Relaxed structures from a DFT study of interstitial He at the 1/2⟨110⟩ edge dislocation in Cu (Fm-3m)

They can include metastable forms and reference structures, such as a clean host or a free molecule. Learned potentials proposed many of the starting structures, and made any amorphous part.

The defect in the dipole's cell (Cu744He), relaxed in PBEsol with the first 506 atoms held:
745
Lattice="39.2928 0 0 0.0652 24.6673 2.1821 0 0 8.7284" pbc="T T T"
Cu 5.089 1.185 0.643
Cu 7.713 1.241 0.63
Cu 12.999 1.242 0.629
Cu 15.63 1.194 0.639
Cu 10.354 1.254 0.627
Cu 18.799 7.198 0.646
Cu 23.487 0.863 0.704
Cu 20.872 0.974 0.684
Cu 2.47 1.083 0.664
Cu 18.251 1.096 0.66
Cu 4.413 7.314 0.707
Cu 16.393 7.328 0.745
Cu 6.801 7.376 0.841
Cu 14.007 7.36 0.882
Cu 9.194 7.347 0.952
Cu 11.606 7.337 0.968
Cu 11.69 3.262 1.247
Cu 1.09 3.043 1.344
Cu 19.637 3.057 1.338
Cu 3.714 3.163 1.313
Cu 6.355 3.248 1.277
Cu 14.358 3.248 1.267
Cu 17.007 3.177 1.303
Cu 9.016 3.266 1.251
Cu 25.071 9.005 1.345
Cu 27.552 8.967 1.328
Cu 30.038 8.955 1.322
Cu 32.524 8.962 1.328
Cu 35.009 8.998 1.342
Cu 22.25 2.94 1.364
Cu 24.846 2.852 1.379
Cu 22.6 9.085 1.366
Cu 37.483 9.075 1.36
Cu 0.648 9.191 1.385
Cu 20.147 9.207 1.397
Cu 3.089 9.328 1.43
Cu 17.708 9.346 1.448
Cu 22.742 15.31 1.433
Cu 5.526 9.432 1.498
Cu 15.269 9.433 1.52
Cu 20.303 15.45 1.482
Cu 5.437 15.64 1.531
Cu 15.375 15.643 1.532
Cu 17.848 15.568 1.511
Cu 7.921 15.679 1.546
Cu 12.893 15.679 1.548
Cu 10.399 9.442 1.607
Cu 12.832 9.444 1.587
Cu 7.966 9.455 1.571
Cu 10.407 15.689 1.554
Cu 10.356 5.27 1.825
Cu 13.034 5.269 1.841
Cu 4.961 5.233 1.935
Cu 15.742 5.24 1.909
Cu 7.671 5.276 1.856
Cu 21.044 5.02 2.031
Cu 38.989 5.01 2.039
Cu 2.3 5.124 2.001
Cu 18.425 5.138 1.986
Cu 28.745 4.833 2.072
Cu 31.298 4.831 2.073
Cu 23.625 4.925 2.056
Cu 26.189 4.862 2.068
Cu 33.853 4.858 2.071
Cu 36.414 4.918 2.061
Cu 23.883 11.112 2.106
Cu 26.346 11.054 2.075
Cu 21.429 11.22 2.137
Cu 1.818 11.341 2.164
Cu 18.982 11.357 2.171
Cu 4.266 11.46 2.203
Cu 6.72 11.522 2.248
Cu 16.533 11.468 2.212
Cu 21.652 17.459 2.234
Cu 22.181 23.559 2.213
Cu 19.561 23.681 2.189
Cu 3.9 23.779 2.171
Cu 16.947 23.789 2.17
Cu 6.506 23.856 2.16
Cu 9.114 23.892 2.158
Cu 11.727 23.894 2.159
Cu 14.338 23.862 2.16
Cu 9.175 11.532 2.286
Cu 11.625 11.528 2.291
Cu 14.078 11.518 2.26
Cu 19.193 17.585 2.266
Cu 4.123 17.67 2.273
Cu 6.636 17.729 2.274
Cu 14.188 17.732 2.275
Cu 16.699 17.677 2.273
Cu 9.154 17.755 2.276
Cu 11.671 17.755 2.277
Cu 3.779 1.138 2.835
Cu 6.399 1.22 2.817
Cu 14.316 1.224 2.814
Cu 16.941 1.15 2.831
Cu 9.031 1.251 2.81
Cu 11.678 1.251 2.809
Cu 24.998 6.94 2.784
Cu 27.512 6.899 2.781
Cu 30.03 6.886 2.78
Cu 32.547 6.896 2.782
Cu 35.064 6.934 2.784
Cu 22.495 7.017 2.787
Cu 37.572 7.008 2.784
Cu 0.765 7.115 2.794
Cu 20.02 7.13 2.805
Cu 3.209 7.248 2.841
Cu 25.143 13.148 2.826
Cu 24.791 0.82 2.893
Cu 22.18 0.915 2.877
Cu 19.562 1.036 2.854
Cu 17.591 7.269 2.869
Cu 22.69 13.235 2.871
Cu 20.244 13.369 2.907
Cu 3.01 13.484 2.937
Cu 17.794 13.494 2.938
Cu 5.608 7.36 2.953
Cu 15.2 7.36 2.996
Cu 5.47 13.57 2.965
Cu 7.936 13.607 2.993
Cu 10.403 13.612 3.007
Cu 12.869 13.604 2.997
Cu 15.334 13.572 2.97
Cu 20.692 19.578 3.042
Cu 18.099 19.684 3.009
Cu 5.306 19.753 2.991
Cu 7.864 19.8 2.985
Cu 10.417 19.815 2.985
Cu 12.971 19.803 2.987
Cu 15.529 19.76 2.993
Cu 12.81 7.347 3.118
Cu 7.995 7.365 3.088
Cu 10.399 7.336 3.155
Cu 7.683 3.263 3.444
Cu 10.353 3.264 3.428
Cu 13.026 3.259 3.437
Cu 20.946 2.996 3.534
Cu 39.077 2.984 3.539
Cu 2.4 3.104 3.512
Cu 18.324 3.12 3.504
Cu 5.032 3.214 3.477
Cu 15.685 3.222 3.467
Cu 23.833 9.04 3.537
Cu 26.311 8.982 3.518
Cu 28.795 8.958 3.506
Cu 31.281 8.956 3.506
Cu 33.767 8.975 3.517
Cu 36.248 9.031 3.533
Cu 26.14 2.821 3.565
Cu 23.549 2.892 3.555
Cu 21.371 9.142 3.562
Cu 38.715 9.129 3.553
Cu 1.87 9.259 3.587
Cu 18.926 9.278 3.602
Cu 4.307 9.389 3.643
Cu 23.96 15.253 3.582
Cu 21.523 15.38 3.643
Cu 14.05 9.445 3.74
Cu 16.489 9.4 3.664
Cu 6.747 9.452 3.719
Cu 19.077 15.513 3.68
Cu 4.199 15.605 3.705
Cu 16.613 15.611 3.704
Cu 6.678 15.664 3.721
Cu 9.164 15.687 3.733
Cu 11.65 15.686 3.735
Cu 14.135 15.665 3.723
Cu 22.108 21.536 3.732
Cu 19.487 21.659 3.703
Cu 3.956 21.751 3.683
Cu 6.545 21.821 3.673
Cu 14.296 21.827 3.674
Cu 16.885 21.76 3.683
Cu 9.128 21.856 3.671
Cu 11.711 21.858 3.672
Cu 9.183 9.448 3.778
Cu 11.615 9.441 3.786
Cu 9.018 5.274 4.016
Cu 11.693 5.269 4.009
Cu 17.093 5.196 4.133
Cu 6.315 5.265 4.074
Cu 14.385 5.262 4.051
Cu 24.909 4.889 4.246
Cu 35.132 4.884 4.25
Cu 22.338 4.968 4.228
Cu 37.699 4.961 4.234
Cu 0.993 5.065 4.204
Cu 19.741 5.077 4.194
Cu 3.622 5.183 4.154
Cu 27.579 11.041 4.244
Cu 27.468 4.844 4.253
Cu 30.021 4.828 4.255
Cu 32.575 4.841 4.255
Cu 25.114 11.077 4.273
Cu 22.654 11.16 4.304
Cu 0.595 11.273 4.329
Cu 20.205 11.288 4.336
Cu 5.203 23.822 4.347
Cu 15.642 23.831 4.346
Cu 7.809 23.879 4.34
Cu 10.42 23.897 4.341
Cu 13.033 23.882 4.341
Cu 3.041 11.406 4.365
Cu 17.758 11.419 4.373
Cu 5.492 11.499 4.407
Cu 15.305 11.501 4.418
Cu 22.862 17.388 4.38
Cu 20.428 17.526 4.438
Cu 23.492 23.503 4.407
Cu 20.87 23.62 4.383
Cu 18.253 23.739 4.361
Cu 7.948 11.531 4.452
Cu 10.4 11.53 4.475
Cu 12.851 11.526 4.461
Cu 17.949 17.636 4.453
Cu 5.379 17.704 4.455
Cu 7.895 17.745 4.457
Cu 12.93 17.747 4.459
Cu 15.445 17.709 4.456
Cu 10.413 17.758 4.459
Cu 20.872 0.974 5.048
Cu 2.47 1.083 5.029
Cu 18.251 1.096 5.024
Cu 5.089 1.185 5.007
Cu 7.713 1.241 4.994
Cu 12.999 1.242 4.993
Cu 15.63 1.194 5.003
Cu 10.354 1.254 4.991
Cu 26.254 6.915 4.964
Cu 28.771 6.889 4.962
Cu 31.288 6.888 4.963
Cu 33.806 6.911 4.966
Cu 23.744 6.974 4.967
Cu 36.32 6.966 4.966
Cu 21.253 7.069 4.975
Cu 38.819 7.058 4.969
Cu 1.993 7.179 4.992
Cu 18.799 7.198 5.011
Cu 23.916 13.183 5.031
Cu 23.487 0.863 5.068
Cu 4.413 7.314 5.071
Cu 16.393 7.328 5.109
Cu 21.467 13.3 5.072
Cu 19.02 13.436 5.105
Cu 4.239 13.533 5.133
Cu 16.565 13.54 5.136
Cu 6.801 7.376 5.206
Cu 14.007 7.36 5.246
Cu 6.703 13.594 5.162
Cu 9.17 13.612 5.185
Cu 11.636 13.61 5.187
Cu 14.101 13.593 5.167
Cu 22.005 19.517 5.248
Cu 19.391 19.634 5.205
Cu 16.812 19.727 5.182
Cu 6.586 19.781 5.169
Cu 9.141 19.811 5.166
Cu 11.694 19.812 5.167
Cu 14.249 19.785 5.171
Cu 9.194 7.347 5.316
Cu 11.606 7.337 5.332
Cu 6.355 3.248 5.641
Cu 14.358 3.248 5.632
Cu 9.016 3.266 5.615
Cu 11.69 3.262 5.612
Cu 22.25 2.94 5.728
Cu 24.846 2.852 5.743
Cu 1.09 3.043 5.708
Cu 19.637 3.057 5.702
Cu 3.714 3.163 5.677
Cu 17.007 3.177 5.668
Cu 25.071 9.005 5.709
Cu 27.552 8.967 5.693
Cu 30.038 8.955 5.686
Cu 32.524 8.962 5.692
Cu 35.009 8.998 5.707
Cu 22.6 9.085 5.73
Cu 37.483 9.075 5.724
Cu 0.648 9.191 5.75
Cu 20.147 9.207 5.761
Cu 3.089 9.328 5.794
Cu 17.708 9.346 5.812
Cu 22.742 15.31 5.798
Cu 20.303 15.45 5.846
Cu 5.526 9.432 5.862
Cu 15.269 9.433 5.884
Cu 7.966 9.455 5.936
Cu 5.437 15.64 5.896
Cu 15.375 15.643 5.896
Cu 17.848 15.568 5.875
Cu 7.921 15.679 5.91
Cu 10.407 15.689 5.918
Cu 12.893 15.679 5.912
Cu 20.795 21.598 5.898
Cu 18.184 21.713 5.874
Cu 5.251 21.791 5.859
Cu 7.837 21.843 5.854
Cu 13.003 21.847 5.855
Cu 15.589 21.798 5.86
Cu 10.42 21.861 5.854
Cu 10.399 9.442 5.971
Cu 12.832 9.444 5.951
Cu 7.671 5.276 6.22
Cu 10.356 5.27 6.189
Cu 13.034 5.268 6.205
Cu 18.425 5.138 6.35
Cu 4.961 5.233 6.299
Cu 15.742 5.24 6.273
Cu 28.745 4.833 6.436
Cu 31.298 4.831 6.437
Cu 23.625 4.925 6.421
Cu 26.189 4.862 6.432
Cu 33.853 4.858 6.435
Cu 36.414 4.918 6.425
Cu 21.044 5.02 6.395
Cu 38.989 5.01 6.403
Cu 2.3 5.124 6.365
Cu 26.346 11.054 6.439
Cu 23.883 11.112 6.471
Cu 21.429 11.22 6.501
Cu 1.818 11.341 6.528
Cu 18.982 11.357 6.535
Cu 3.9 23.779 6.536
Cu 16.947 23.789 6.534
Cu 6.506 23.856 6.524
Cu 9.114 23.892 6.523
Cu 11.727 23.894 6.523
Cu 14.338 23.862 6.525
Cu 4.266 11.46 6.567
Cu 6.72 11.522 6.612
Cu 9.175 11.532 6.65
Cu 14.078 11.518 6.624
Cu 16.533 11.468 6.577
Cu 21.652 17.459 6.599
Cu 19.193 17.585 6.631
Cu 4.123 17.67 6.637
Cu 6.636 17.729 6.638
Cu 14.188 17.732 6.639
Cu 16.699 17.677 6.637
Cu 9.154 17.755 6.641
Cu 11.671 17.755 6.642
Cu 22.181 23.559 6.577
Cu 19.561 23.681 6.553
Cu 11.625 11.528 6.655
Cu 24.998 6.94 7.148
Cu 27.512 6.899 7.145
Cu 30.03 6.886 7.144
Cu 32.547 6.896 7.146
Cu 35.064 6.934 7.148
Cu 37.572 7.008 7.148
Cu 22.18 0.915 7.241
Cu 19.562 1.036 7.218
Cu 3.779 1.138 7.199
Cu 6.399 1.22 7.181
Cu 14.316 1.224 7.178
Cu 16.941 1.15 7.195
Cu 9.031 1.251 7.173
Cu 11.678 1.251 7.173
Cu 22.495 7.017 7.151
Cu 0.765 7.115 7.157
Cu 20.02 7.13 7.168
Cu 3.209 7.248 7.204
Cu 17.591 7.269 7.233
Cu 25.143 13.148 7.19
Cu 22.69 13.235 7.235
Cu 24.791 0.82 7.256
Cu 5.608 7.36 7.316
Cu 20.244 13.369 7.271
Cu 3.01 13.484 7.302
Cu 17.794 13.494 7.303
Cu 5.47 13.57 7.33
Cu 15.334 13.572 7.334
Cu 7.864 19.8 7.349
Cu 10.417 19.815 7.349
Cu 15.2 7.36 7.36
Cu 7.936 13.607 7.357
Cu 10.403 13.612 7.371
Cu 12.869 13.604 7.362
Cu 20.692 19.578 7.406
Cu 18.099 19.684 7.374
Cu 5.306 19.753 7.355
Cu 12.971 19.803 7.351
Cu 15.529 19.76 7.357
Cu 10.399 7.336 7.519
Cu 12.809 7.347 7.482
Cu 7.995 7.365 7.452
Cu 5.032 3.214 7.841
Cu 15.685 3.222 7.83
Cu 7.683 3.263 7.808
Cu 10.353 3.264 7.792
Cu 13.026 3.259 7.801
Cu 26.14 2.821 7.929
Cu 23.549 2.892 7.919
Cu 20.946 2.996 7.898
Cu 39.077 2.984 7.902
Cu 2.4 3.104 7.875
Cu 18.324 3.12 7.868
Cu 23.833 9.04 7.901
Cu 26.311 8.982 7.882
Cu 28.795 8.958 7.869
Cu 31.281 8.956 7.869
Cu 33.767 8.975 7.881
Cu 36.248 9.031 7.896
Cu 21.371 9.142 7.926
Cu 38.715 9.129 7.917
Cu 23.96 15.253 7.947
Cu 1.87 9.259 7.951
Cu 18.926 9.278 7.965
Cu 4.307 9.389 8.007
Cu 16.489 9.4 8.028
Cu 21.523 15.379 8.007
Cu 19.077 15.513 8.045
Cu 3.956 21.751 8.048
Cu 6.545 21.821 8.037
Cu 14.296 21.827 8.038
Cu 16.885 21.76 8.048
Cu 9.128 21.856 8.036
Cu 11.711 21.858 8.036
Cu 9.183 9.448 8.142
Cu 14.05 9.445 8.104
Cu 6.747 9.452 8.083
Cu 4.199 15.605 8.07
Cu 16.613 15.611 8.069
Cu 6.678 15.664 8.086
Cu 9.164 15.687 8.098
Cu 11.65 15.686 8.099
Cu 14.135 15.665 8.088
Cu 22.108 21.536 8.097
Cu 19.487 21.659 8.067
Cu 11.615 9.441 8.15
Cu 6.315 5.265 8.438
Cu 9.018 5.274 8.38
Cu 11.693 5.269 8.373
Cu 14.385 5.262 8.414
Cu 3.622 5.183 8.518
Cu 17.093 5.196 8.497
Cu 27.468 4.844 8.616
Cu 30.021 4.828 8.618
Cu 32.575 4.841 8.619
Cu 24.909 4.889 8.609
Cu 35.132 4.884 8.613
Cu 22.338 4.968 8.592
Cu 37.699 4.961 8.597
Cu 0.993 5.065 8.568
Cu 19.741 5.077 8.558
Cu 27.579 11.041 8.608
Cu 25.114 11.077 8.637
Cu 22.654 11.16 8.668
Cu 0.595 11.273 8.693
Cu 20.205 11.288 8.699
Cu 3.041 11.406 8.729
Cu 17.758 11.419 8.737
Cu 22.862 17.388 8.744
Cu 20.87 23.62 8.748
Cu 18.253 23.739 8.725
Cu 5.203 23.822 8.711
Cu 15.642 23.831 8.711
Cu 7.809 23.879 8.705
Cu 10.42 23.897 8.706
Cu 13.033 23.882 8.706
Cu 5.492 11.499 8.771
Cu 7.948 11.531 8.816
Cu 10.4 11.53 8.839
Cu 12.851 11.526 8.825
Cu 15.305 11.501 8.782
Cu 20.428 17.526 8.803
Cu 17.949 17.636 8.818
Cu 5.379 17.704 8.82
Cu 7.895 17.745 8.822
Cu 12.93 17.747 8.823
Cu 15.445 17.709 8.821
Cu 10.413 17.758 8.824
Cu 23.492 23.503 8.771
Cu 26.254 6.915 9.328
Cu 28.771 6.889 9.326
Cu 31.288 6.888 9.327
Cu 33.806 6.911 9.329
Cu 23.744 6.974 9.331
Cu 36.32 6.966 9.33
Cu 21.253 7.069 9.338
Cu 38.819 7.058 9.332
Cu 1.993 7.179 9.356
Cu 23.916 13.183 9.396
Cu 21.467 13.3 9.436
Cu 19.02 13.436 9.47
Cu 4.239 13.533 9.498
Cu 16.565 13.54 9.501
Cu 6.703 13.594 9.527
Cu 9.17 13.612 9.549
Cu 14.101 13.593 9.532
Cu 16.812 19.727 9.546
Cu 6.586 19.781 9.534
Cu 9.141 19.811 9.531
Cu 11.694 19.812 9.532
Cu 14.249 19.785 9.536
Cu 11.636 13.61 9.552
Cu 22.005 19.517 9.613
Cu 19.391 19.634 9.57
Cu 18.184 21.713 10.239
Cu 5.251 21.791 10.224
Cu 7.837 21.843 10.218
Cu 13.003 21.847 10.22
Cu 15.589 21.798 10.224
Cu 10.42 21.861 10.219
Cu 20.795 21.598 10.263
Cu 28.711 0.749 0.705
Cu 31.32 0.744 0.701
Cu 26.094 0.792 0.714
Cu 33.924 0.774 0.697
Cu 36.53 0.862 0.686
Cu 39.144 0.97 0.678
Cu 27.436 2.801 1.38
Cu 30.019 2.782 1.379
Cu 32.599 2.794 1.379
Cu 35.18 2.846 1.373
Cu 37.774 2.934 1.362
Cu 25.176 15.213 1.369
Cu 34.92 15.193 1.391
Cu 37.358 15.314 1.439
Cu 0.509 15.439 1.481
Cu 2.965 15.556 1.511
Cu 26.439 17.273 2.038
Cu 28.829 17.285 1.964
Cu 31.248 17.296 1.966
Cu 28.81 11.028 2.056
Cu 31.277 11.025 2.059
Cu 33.745 11.04 2.081
Cu 36.21 11.102 2.106
Cu 38.665 11.208 2.131
Cu 33.625 17.216 2.082
Cu 24.058 17.326 2.153
Cu 36.046 17.324 2.157
Cu 38.473 17.456 2.223
Cu 27.417 23.413 2.248
Cu 30.078 23.376 2.224
Cu 32.717 23.39 2.203
Cu 24.795 23.463 2.238
Cu 35.348 23.452 2.197
Cu 37.972 23.564 2.19
Cu 1.295 23.679 2.184
Cu 1.641 17.571 2.253
Cu 27.595 13.113 2.789
Cu 30.043 13.099 2.775
Cu 32.497 13.097 2.799
Cu 34.955 13.13 2.839
Cu 34.651 19.309 2.771
Cu 27.398 0.77 2.894
Cu 30.005 0.757 2.892
Cu 32.628 0.754 2.882
Cu 35.226 0.812 2.873
Cu 37.839 0.917 2.866
Cu 1.163 1.03 2.854
Cu 37.409 13.227 2.871
Cu 0.559 13.36 2.907
Cu 37.027 19.464 3.001
Cu 0.235 19.575 2.995
Cu 2.766 19.674 2.993
Cu 23.32 19.459 3.099
Cu 25.995 19.384 3.186
Cu 28.638 19.371 3.257
Cu 31.215 19.36 3.25
Cu 26.394 15.193 3.52
Cu 28.825 15.19 3.479
Cu 31.249 15.166 3.479
Cu 33.692 15.164 3.544
Cu 28.724 2.792 3.564
Cu 31.311 2.784 3.563
Cu 33.89 2.815 3.56
Cu 36.474 2.886 3.55
Cu 36.144 15.236 3.595
Cu 38.576 15.381 3.646
Cu 1.733 15.503 3.68
Cu 32.666 21.443 3.746
Cu 35.448 21.437 3.72
Cu 38.088 21.561 3.704
Cu 1.383 21.662 3.694
Cu 24.729 21.434 3.775
Cu 27.366 21.395 3.811
Cu 30.027 21.392 3.81
Cu 30.026 17.296 4.135
He 33.409 19.389 4.104
Cu 30.044 11.025 4.237
Cu 32.405 17.208 4.218
Cu 27.629 17.277 4.174
Cu 32.511 11.028 4.251
Cu 34.979 11.064 4.277
Cu 37.439 11.151 4.3
Cu 34.842 17.236 4.291
Cu 25.249 17.285 4.278
Cu 37.241 17.401 4.389
Cu 0.4 17.52 4.425
Cu 2.88 17.623 4.446
Cu 26.104 23.432 4.428
Cu 28.737 23.403 4.424
Cu 31.369 23.414 4.421
Cu 34.037 23.401 4.39
Cu 36.668 23.514 4.375
Cu 39.287 23.628 4.373
Cu 2.602 23.734 4.362
Cu 39.145 0.969 5.043
Cu 26.368 13.124 4.988
Cu 28.82 13.107 4.961
Cu 31.27 13.097 4.966
Cu 33.727 13.105 5.003
Cu 36.182 13.174 5.039
Cu 31.324 0.739 5.065
Cu 26.091 0.793 5.079
Cu 28.698 0.762 5.078
Cu 33.926 0.773 5.06
Cu 36.53 0.859 5.051
Cu 38.628 13.297 5.072
Cu 1.783 13.424 5.105
Cu 35.672 19.394 5.204
Cu 38.246 19.524 5.182
Cu 1.497 19.627 5.179
Cu 4.041 19.717 5.174
Cu 24.659 19.413 5.324
Cu 27.34 19.372 5.413
Cu 29.978 19.373 5.46
Cu 27.432 2.805 5.748
Cu 30.021 2.78 5.744
Cu 32.6 2.792 5.743
Cu 35.18 2.845 5.737
Cu 37.774 2.934 5.726
Cu 25.176 15.213 5.734
Cu 27.61 15.187 5.676
Cu 30.04 15.187 5.657
Cu 32.471 15.157 5.699
Cu 32.476 19.328 5.742
Cu 34.918 15.194 5.755
Cu 37.352 15.319 5.806
Cu 0.505 15.443 5.846
Cu 2.965 15.557 5.875
Cu 34.086 21.357 5.911
Cu 23.414 21.481 5.936
Cu 36.759 21.494 5.877
Cu 0.084 21.608 5.882
Cu 2.672 21.709 5.872
Cu 26.044 21.405 5.976
Cu 28.688 21.393 6
Cu 31.339 21.413 5.987
Cu 28.821 17.288 6.326
Cu 28.811 11.029 6.42
Cu 31.278 11.025 6.424
Cu 33.745 11.041 6.446
Cu 33.629 17.233 6.409
Cu 26.436 17.272 6.402
Cu 31.219 17.274 6.354
Cu 36.21 11.103 6.471
Cu 38.664 11.212 6.496
Cu 24.056 17.326 6.517
Cu 36.013 17.338 6.537
Cu 38.459 17.459 6.588
Cu 1.635 17.572 6.618
Cu 27.413 23.416 6.612
Cu 30.044 23.407 6.612
Cu 32.723 23.38 6.578
Cu 24.794 23.463 6.602
Cu 35.348 23.451 6.558
Cu 37.973 23.564 6.556
Cu 1.297 23.68 6.55
Cu 30.046 13.102 7.141
Cu 30.022 0.735 7.246
Cu 32.625 0.748 7.243
Cu 35.224 0.81 7.237
Cu 37.836 0.912 7.228
Cu 1.161 1.028 7.218
Cu 27.595 13.112 7.153
Cu 32.498 13.099 7.167
Cu 34.955 13.135 7.205
Cu 37.406 13.234 7.237
Cu 27.397 0.771 7.261
Cu 0.559 13.359 7.271
Cu 36.949 19.464 7.335
Cu 0.216 19.573 7.358
Cu 2.763 19.674 7.357
Cu 34.244 19.352 7.453
Cu 23.322 19.459 7.462
Cu 26.001 19.383 7.553
Cu 28.666 19.369 7.62
Cu 28.826 15.187 7.842
Cu 31.263 19.353 7.766
Cu 28.73 2.784 7.925
Cu 31.31 2.781 7.925
Cu 33.888 2.813 7.923
Cu 36.474 2.885 7.914
Cu 26.395 15.193 7.885
Cu 31.256 15.18 7.852
Cu 33.696 15.177 7.908
Cu 36.136 15.254 7.964
Cu 38.576 15.379 8.008
Cu 1.734 15.501 8.043
Cu 32.763 21.309 8.101
Cu 24.729 21.433 8.139
Cu 35.44 21.436 8.057
Cu 38.067 21.546 8.062
Cu 1.376 21.658 8.058
Cu 27.364 21.393 8.173
Cu 30.012 21.393 8.185
Cu 27.628 17.278 8.537
Cu 30.024 17.279 8.509
Cu 32.439 17.265 8.547
Cu 30.044 11.025 8.602
Cu 32.511 11.029 8.616
Cu 34.979 11.065 8.64
Cu 25.249 17.285 8.643
Cu 37.439 11.151 8.664
Cu 34.819 17.268 8.678
Cu 37.244 17.396 8.739
Cu 34.033 23.396 8.745
Cu 36.659 23.504 8.74
Cu 39.281 23.621 8.735
Cu 2.6 23.733 8.726
Cu 0.404 17.514 8.786
Cu 2.882 17.622 8.809
Cu 26.103 23.432 8.792
Cu 28.73 23.404 8.795
Cu 31.408 23.358 8.76
Cu 28.82 13.108 9.325
Cu 31.27 13.1 9.33
Cu 26.368 13.124 9.352
Cu 33.726 13.108 9.366
Cu 36.183 13.174 9.402
Cu 38.63 13.294 9.436
Cu 35.724 19.404 9.436
Cu 1.784 13.422 9.469
Cu 38.248 19.516 9.533
Cu 1.495 19.624 9.538
Cu 4.04 19.717 9.538
Cu 24.657 19.413 9.688
Cu 32.777 19.336 9.796
Cu 27.336 19.372 9.77
Cu 29.966 19.361 9.833
Cu 27.611 15.188 10.041
Cu 30.042 15.19 10.023
Cu 32.473 15.169 10.052
Cu 0.081 21.603 10.242
Cu 2.671 21.708 10.234
Cu 31.404 21.334 10.316
Cu 26.044 21.405 10.341
Cu 34.104 21.376 10.266
Cu 23.415 21.481 10.3
Cu 36.759 21.487 10.254
Cu 28.69 21.388 10.365
